Relaxed surfaces of PTe7Pt8 (Cm)

Miller indices refer to the conventional cell with roughly a = 13.6 Å, b = 7.9 Å, c = 7.3 Å, beta = 108.1°. A slab's termination, or an adsorbate's site, needn't be the most stable one. Unless it was free, the lattice is the bulk crystal's, which may come from another functional.

A (001) slab (2 P, 16 Pt and 14 Te atoms), relaxed in r2SCAN with the first 20 atoms held:
32
Lattice="7.8771 0 0 -3.9632 6.8074 0 0 0 25.4186" pbc="T T F"
Te -2.001 5.68 5.885
Te -0.034 2.271 6.015
Te 3.922 2.274 6.014
Te 1.934 5.694 6.015
Pt 1.947 1.12 7.249
Pt -0.057 4.561 7.249
Pt 3.925 4.561 7.249
Pt 5.884 1.146 7.317
Pt 1.938 3.415 8.747
Pt -2.004 3.471 8.826
Pt -3.938 6.793 8.82
Pt -0.094 6.793 8.826
P -2.019 5.69 9.279
Te -0.022 2.291 10.051
Te 3.896 2.289 10.064
Te 1.923 5.673 10.051
Te -0.041 4.553 12.855
Te 1.926 1.145 12.993
Te 5.871 1.153 12.977
Te 3.893 4.567 12.993
Pt -1.989 3.44 14.237
Pt 1.898 3.437 14.236
Pt -0.06 6.796 14.237
Pt 7.834 0.025 14.289
Pt 3.89 2.292 15.73
Pt -0.047 2.333 15.814
Pt -2.003 5.681 15.81
Pt 1.874 5.674 15.814
P -0.07 4.569 16.139
Te 1.935 1.171 17.05
Te 3.876 4.547 17.05
Te 5.847 1.167 17.057

A (001) slab with H added as an adsorbate (1 H, 2 P, 16 Pt and 14 Te atoms), relaxed in r2SCAN with the first 20 atoms held:
33
Lattice="3.9139 6.8074 0 -7.8771 0 0 0 0 25.4186" pbc="T T F"
Te -2.001 5.68 5.885
Te -3.955 2.274 6.014
Te -0.034 2.271 6.015
Te 1.934 5.694 6.015
Pt -5.93 1.12 7.249
Pt -3.952 4.561 7.249
Pt -0.057 4.561 7.249
Pt -1.993 1.146 7.317
Pt 1.938 3.415 8.747
Pt -2.004 3.471 8.826
Pt -3.938 6.793 8.82
Pt -0.094 6.793 8.826
P -2.019 5.69 9.279
Te -3.981 2.289 10.064
Te -0.022 2.291 10.051
Te 1.923 5.673 10.051
Te -0.041 4.553 12.855
Te -5.951 1.145 12.993
Te -2.006 1.153 12.977
Te -3.984 4.567 12.993
Pt -1.999 3.435 14.206
Pt 1.907 3.432 14.202
Pt -0.06 6.806 14.206
Pt -0.043 0.025 14.3
Pt -3.987 2.292 15.7
Pt -0.045 2.383 15.773
Pt 1.832 5.647 15.773
Pt -1.956 5.653 15.77
P -0.065 4.566 16.517
Te -5.951 1.161 16.992
Te -2.017 1.16 16.987
Te -3.998 4.559 16.992
H -0.063 4.565 17.938

A (001) slab with H added as an adsorbate (1 H, 2 P, 16 Pt and 14 Te atoms), relaxed in r2SCAN with the first 19 atoms held:
33
Lattice="3.9139 6.8074 0 -7.8771 0 0 0 0 25.4186" pbc="T T F"
Te -5.942 1.169 5.879
Te -2.03 1.167 5.87
Te -4 4.547 5.879
P -0.068 4.568 6.776
Pt -0.047 2.336 7.115
Pt -1.999 5.678 7.121
Pt 1.872 5.673 7.115
Pt -3.986 2.292 7.198
Pt -0.042 0.024 8.635
Pt -1.993 3.437 8.698
Pt 1.901 3.436 8.697
Pt -0.059 6.8 8.698
Te -5.951 1.145 9.925
Te -2.006 1.153 9.942
Te -3.984 4.567 9.925
Te -0.041 4.553 10.064
Te -3.981 2.289 12.855
Te -0.022 2.291 12.868
Te 1.923 5.673 12.868
P -2.033 5.704 13.775
Pt -0.008 0.003 14.14
Pt -5.892 3.382 14.157
Pt -2.013 3.477 14.162
Pt -0.098 6.797 14.154
H 1.455 4.068 15.564
Pt -5.964 1.128 15.722
Pt -2.011 1.16 15.668
Pt -3.978 4.593 15.739
Pt -0.119 4.601 15.827
Te -3.985 2.287 16.943
Te -0.079 2.243 17.031
Te 1.938 5.808 17.101
Te -2.065 5.715 17.163

A (001) slab (2 P, 16 Pt and 14 Te atoms), relaxed in r2SCAN with the first 20 atoms held:
32
Lattice="3.9139 6.8074 0 -7.8771 0 0 0 0 25.4186" pbc="T T F"
Te -2.001 5.68 5.885
Te -3.955 2.274 6.014
Te -0.034 2.271 6.015
Te 1.934 5.694 6.015
Pt -5.93 1.12 7.249
Pt -3.952 4.561 7.249
Pt -0.057 4.561 7.249
Pt -1.993 1.146 7.317
Pt 1.938 3.415 8.747
Pt -2.004 3.471 8.826
Pt -3.938 6.793 8.82
Pt -0.094 6.793 8.826
P -2.019 5.69 9.279
Te -3.981 2.289 10.064
Te -0.022 2.291 10.051
Te 1.923 5.673 10.051
Te -0.041 4.553 12.855
Te -5.951 1.145 12.993
Te -2.006 1.153 12.977
Te -3.984 4.567 12.993
Pt -1.988 3.441 14.235
Pt 1.898 3.438 14.232
Pt -0.06 6.794 14.235
Pt -0.042 0.024 14.28
Pt -3.988 2.293 15.728
Pt -0.046 2.332 15.807
Pt -2.005 5.681 15.808
Pt 1.876 5.674 15.807
P -0.07 4.569 16.129
Te -2.032 1.168 17.05
Te -5.94 1.171 17.053
Te -4.001 4.544 17.053

A (001) slab with CO added as an adsorbate (1 C, 1 O, 2 P, 16 Pt and 14 Te atoms), relaxed in r2SCAN with the first 20 atoms held:
34
Lattice="3.9139 6.8074 0 -7.8771 0 0 0 0 25.4186" pbc="T T F"
Te -2.001 5.68 5.885
Te -3.955 2.274 6.014
Te -0.034 2.271 6.015
Te 1.934 5.694 6.015
Pt -5.93 1.12 7.249
Pt -3.952 4.561 7.249
Pt -0.057 4.561 7.249
Pt -1.993 1.146 7.317
Pt 1.938 3.415 8.747
Pt -2.004 3.471 8.826
Pt -3.938 6.793 8.82
Pt -0.094 6.793 8.826
P -2.019 5.69 9.279
Te -3.981 2.289 10.064
Te -0.022 2.291 10.051
Te 1.923 5.673 10.051
Te -0.041 4.553 12.855
Te -5.951 1.145 12.993
Te -2.006 1.153 12.977
Te -3.984 4.567 12.993
Pt -3.975 0 14.209
Pt -1.999 3.435 14.209
Pt 1.908 3.432 14.204
Pt -0.041 0.024 14.31
Pt -3.986 2.292 15.712
Pt -0.044 2.341 15.78
Pt -1.99 5.673 15.78
Pt 1.869 5.669 15.781
P -0.064 4.566 16.378
Te -5.941 1.166 17.022
Te -2.026 1.166 17.018
Te -3.996 4.549 17.022
C -0.066 4.567 18.111
O -0.069 4.568 19.261

A (001) slab with CO added as an adsorbate (1 C, 1 O, 2 P, 16 Pt and 14 Te atoms), relaxed in r2SCAN with the first 20 atoms held:
34
Lattice="3.9139 6.8074 0 -7.8771 0 0 0 0 25.4186" pbc="T T F"
Te -2.001 5.68 5.885
Te -3.955 2.274 6.014
Te -0.034 2.271 6.015
Te 1.934 5.694 6.015
Pt -5.93 1.12 7.249
Pt -3.952 4.561 7.249
Pt -0.057 4.561 7.249
Pt -1.993 1.146 7.317
Pt 1.938 3.415 8.747
Pt -2.004 3.471 8.826
Pt -3.938 6.793 8.82
Pt -0.094 6.793 8.826
P -2.019 5.69 9.279
Te -3.981 2.289 10.064
Te -0.022 2.291 10.051
Te 1.923 5.673 10.051
Te -0.041 4.553 12.855
Te -5.951 1.145 12.993
Te -2.006 1.153 12.977
Te -3.984 4.567 12.993
Pt -1.989 3.44 14.236
Pt 1.899 3.437 14.233
Pt -0.06 6.795 14.236
Pt -0.042 0.024 14.279
Pt -3.988 2.293 15.734
Pt -0.046 2.331 15.807
Pt -2.004 5.681 15.805
Pt 1.876 5.674 15.807
P -0.069 4.569 16.139
Te -5.941 1.169 17.051
Te -2.03 1.167 17.052
Te -3.999 4.547 17.051
C -4.848 2.779 20.348
O -3.92 2.23 20.678

A (001) slab (2 P, 16 Pt and 14 Te atoms), relaxed in HSE06+D4 with the first 20 atoms held:
32
Lattice="3.9139 6.8074 0 -7.8771 0 0 0 0 25.4186" pbc="T T F"
Te -2.001 5.68 5.885
Te -3.955 2.274 6.014
Te -0.034 2.271 6.015
Te 1.934 5.694 6.015
Pt -5.93 1.12 7.249
Pt -3.952 4.561 7.249
Pt -0.057 4.561 7.249
Pt -1.993 1.146 7.317
Pt 1.938 3.415 8.747
Pt -2.004 3.471 8.826
Pt -3.938 6.793 8.82
Pt -0.094 6.793 8.826
P -2.019 5.69 9.279
Te -3.981 2.289 10.064
Te -0.022 2.291 10.051
Te 1.923 5.673 10.051
Te -0.041 4.553 12.855
Te -5.951 1.145 12.993
Te -2.006 1.153 12.977
Te -3.984 4.567 12.993
Pt -1.986 3.444 14.198
Pt 1.897 3.438 14.194
Pt -0.061 6.791 14.198
Pt -0.045 0.026 14.254
Pt -3.988 2.293 15.626
Pt -0.042 2.327 15.725
Pt -2.012 5.686 15.724
Pt 1.881 5.673 15.725
P -0.074 4.571 15.877
Te -5.942 1.171 16.919
Te -2.029 1.167 16.922
Te -4.001 4.546 16.919

A (001) slab with H added as an adsorbate (1 H, 2 P, 16 Pt and 14 Te atoms), relaxed in HSE06+D4 with the first 20 atoms held:
33
Lattice="3.9139 6.8074 0 -7.8771 0 0 0 0 25.4186" pbc="T T F"
Te -2.001 5.68 5.885
Te -3.955 2.274 6.014
Te -0.034 2.271 6.015
Te 1.934 5.694 6.015
Pt -5.93 1.12 7.249
Pt -3.952 4.561 7.249
Pt -0.057 4.561 7.249
Pt -1.993 1.146 7.317
Pt 1.938 3.415 8.747
Pt -2.004 3.471 8.826
Pt -3.938 6.793 8.82
Pt -0.094 6.793 8.826
P -2.019 5.69 9.279
Te -3.981 2.289 10.064
Te -0.022 2.291 10.051
Te 1.923 5.673 10.051
Te -0.041 4.553 12.855
Te -5.951 1.145 12.993
Te -2.006 1.153 12.977
Te -3.984 4.567 12.993
Pt -0.062 6.804 14.15
Pt -1.998 3.437 14.15
Pt 1.905 3.433 14.157
Pt -0.045 0.026 14.265
Pt -3.985 2.291 15.597
Pt -0.051 2.387 15.672
Pt -1.959 5.655 15.664
Pt 1.826 5.651 15.672
P -0.073 4.571 16.391
Te -5.957 1.164 16.831
Te -4.003 4.563 16.831
Te -2.02 1.162 16.856
H -0.057 4.562 17.811

A (001) slab with CO added as an adsorbate (1 C, 1 O, 2 P, 16 Pt and 14 Te atoms), relaxed in HSE06+D4 with the first 20 atoms held:
34
Lattice="3.9139 6.8074 0 -7.8771 0 0 0 0 25.4186" pbc="T T F"
Te -2.001 5.68 5.885
Te -3.955 2.274 6.014
Te -0.034 2.271 6.015
Te 1.934 5.694 6.015
Pt -5.93 1.12 7.249
Pt -3.952 4.561 7.249
Pt -0.057 4.561 7.249
Pt -1.993 1.146 7.317
Pt 1.938 3.415 8.747
Pt -2.004 3.471 8.826
Pt -3.938 6.793 8.82
Pt -0.094 6.793 8.826
P -2.019 5.69 9.279
Te -3.981 2.289 10.064
Te -0.022 2.291 10.051
Te 1.923 5.673 10.051
Te -0.041 4.553 12.855
Te -5.951 1.145 12.993
Te -2.006 1.153 12.977
Te -3.984 4.567 12.993
Pt -3.975 0.001 14.154
Pt -2 3.435 14.154
Pt 1.908 3.432 14.154
Pt -0.045 0.026 14.261
Pt -3.984 2.291 15.603
Pt -0.047 2.341 15.673
Pt -1.994 5.676 15.672
Pt 1.867 5.671 15.673
P -0.067 4.568 16.223
Te -5.944 1.171 16.873
Te -2.026 1.166 16.883
Te -4.002 4.548 16.873
C -0.057 4.561 17.971
O -0.047 4.555 19.11
